Relaxed surfaces of ZrMoO4 (P2/c)

Miller indices refer to the conventional cell with roughly a = 4.8 Å, b = 5.7 Å, c = 5.2 Å, beta = 91.0°. A slab's termination, or an adsorbate's site, needn't be the most stable one. Unless it was free, the lattice is the bulk crystal's, which may come from another functional.

A (110) slab (4 Mo, 16 O and 4 Zr atoms, net moment 8 μB), relaxed in r2SCAN+U:
24
Lattice="5.3141 0 0 0.2273 7.438 0 0 0 21.1948" pbc="T T F"
O 0.394 3.344 6.341
O 2.707 7.022 6.385
O 4.975 0.516 7.014
Mo 4.234 2.335 7.026
O 3.236 4.184 6.975
Zr 4.155 5.971 7.147
O 2.386 1.951 7.883
O 0.761 5.601 7.931
Zr 1.437 0.101 8.016
Mo 1.457 3.74 7.953
O 5.021 2.872 8.764
O 3.387 6.551 8.893
O 2.378 3.983 9.804
O 0.517 0.225 9.932
Zr 4.102 2.996 10.68
Mo 4.309 6.794 10.744
O 3.153 1.144 10.815
O 5.005 4.932 10.763
Zr 1.61 4.564 11.55
Mo 1.305 0.761 11.671
O 0.563 2.58 11.683
O 2.531 6.35 11.722
O 3.059 3.513 12.311
O 5.373 7.187 12.355

A (110) slab with H added as an adsorbate (1 H, 4 Mo, 16 O and 4 Zr atoms, net moment 9 μB), relaxed in r2SCAN+U with the first 8 atoms held:
25
Lattice="5.3141 0 0 0.2273 7.438 0 0 0 21.1948" pbc="T T F"
O 0.394 3.344 6.341
O 2.707 7.022 6.385
O 4.975 0.516 7.014
Mo 4.234 2.335 7.026
O 3.236 4.184 6.975
Zr 4.155 5.971 7.147
O 2.386 1.951 7.883
O 0.761 5.601 7.931
Mo 1.437 3.736 7.944
Zr 1.44 0.087 8.028
O 5.01 2.848 8.767
O 3.43 6.559 8.891
O 2.241 4.019 9.85
O 0.674 0.245 9.977
Zr 3.93 3.116 10.581
O 5.038 4.861 10.585
Mo 4.439 6.807 10.73
O 3.391 1.157 10.891
Zr 1.493 4.749 11.647
Mo 1.509 0.645 11.743
O 2.736 6.313 11.734
O 0.357 2.616 11.995
O 2.943 3.578 12.303
O 0.264 6.706 12.315
H 5.142 2.551 12.801

A (110) slab with H added as an adsorbate (1 H, 4 Mo, 16 O and 4 Zr atoms, net moment 9 μB), relaxed in r2SCAN+U with the first 8 atoms held:
25
Lattice="5.3141 0 0 0.2273 7.438 0 0 0 21.1948" pbc="T T F"
O 0.394 3.344 6.341
O 2.707 7.022 6.385
O 4.975 0.516 7.014
Mo 4.234 2.335 7.026
O 3.236 4.184 6.975
Zr 4.155 5.971 7.147
O 2.386 1.951 7.883
O 0.761 5.601 7.931
Mo 1.453 3.733 7.915
Zr 1.458 0.079 8.043
O 5.029 2.859 8.767
O 3.401 6.553 8.879
O 2.362 4.029 9.785
O 0.632 0.098 10.035
O 3.158 1.194 10.677
Zr 4.065 3.008 10.653
O 4.967 4.985 10.736
Mo 4.37 6.875 10.793
Zr 1.52 4.496 11.484
O 0.489 2.707 11.691
Mo 1.362 0.849 11.752
O 2.598 6.347 12.057
O 2.995 3.525 12.312
O 5.184 7.34 12.424
H 3.1 6.266 12.881

A (110) slab with H added as an adsorbate (1 H, 4 Mo, 16 O and 4 Zr atoms, net moment 9 μB), relaxed in r2SCAN+U with the first 8 atoms held:
25
Lattice="5.3141 0 0 0.2273 7.438 0 0 0 21.1948" pbc="T T F"
O 0.394 3.344 6.341
O 2.707 7.022 6.385
O 4.975 0.516 7.014
Mo 4.234 2.335 7.026
O 3.236 4.184 6.975
Zr 4.155 5.971 7.147
O 2.386 1.951 7.883
O 0.761 5.601 7.931
Zr 1.444 0.096 8.008
Mo 1.464 3.737 7.958
O 5.037 2.86 8.768
O 3.371 6.542 8.866
O 2.385 3.996 9.804
O 0.456 0.155 9.991
O 3.23 1.196 10.713
Zr 4.146 3.008 10.698
Mo 4.309 6.799 10.712
O 4.999 4.988 10.869
Mo 1.428 0.797 11.649
Zr 1.63 4.522 11.556
O 0.539 2.665 11.713
O 2.581 6.343 11.704
O 3.055 3.468 12.348
O 5.291 7.263 12.55
H 4.508 0.321 13.159

A (110) slab with H added as an adsorbate (1 H, 4 Mo, 16 O and 4 Zr atoms, net moment 9 μB), relaxed in r2SCAN+U with the first 8 atoms held:
25
Lattice="5.3141 0 0 0.2273 7.438 0 0 0 21.1948" pbc="T T F"
O 0.394 3.344 6.341
O 2.707 7.022 6.385
O 4.975 0.516 7.014
Mo 4.234 2.335 7.026
O 3.236 4.184 6.975
Zr 4.155 5.971 7.147
O 2.386 1.951 7.883
O 0.761 5.601 7.931
Mo 1.473 3.741 7.932
Zr 1.449 0.086 8.049
O 5.043 2.868 8.763
O 3.352 6.53 8.862
O 2.432 3.943 9.814
O 0.533 0.27 9.981
Zr 4.197 2.905 10.617
Mo 4.276 6.834 10.773
O 3.108 1.269 10.887
O 4.998 4.87 10.87
Zr 1.565 4.59 11.447
O 0.612 2.622 11.728
Mo 1.277 0.723 11.78
O 2.49 6.325 11.789
O 3.11 3.555 12.501
O 5.355 7.269 12.485
H 3.674 4.161 12.994

A (110) slab (4 Mo, 16 O and 4 Zr atoms, net moment 8 μB), relaxed in r2SCAN+U with the first 8 atoms held:
24
Lattice="5.3141 0 0 0.2273 7.438 0 0 0 21.1948" pbc="T T F"
O 0.394 3.344 6.341
O 2.707 7.022 6.385
O 4.975 0.516 7.014
Mo 4.234 2.335 7.026
O 3.236 4.184 6.975
Zr 4.155 5.971 7.147
O 2.386 1.951 7.883
O 0.761 5.601 7.931
Zr 1.453 0.099 7.996
Mo 1.459 3.741 7.962
O 5.026 2.861 8.77
O 3.365 6.544 8.861
O 2.376 3.967 9.823
O 0.457 0.215 9.956
Zr 4.11 2.951 10.697
Mo 4.378 6.742 10.719
O 3.2 1.13 10.821
O 5.011 4.903 10.813
Zr 1.634 4.555 11.577
Mo 1.352 0.735 11.68
O 0.588 2.548 11.68
O 2.638 6.323 11.653
O 3.072 3.501 12.334
O 0.224 7.082 12.382
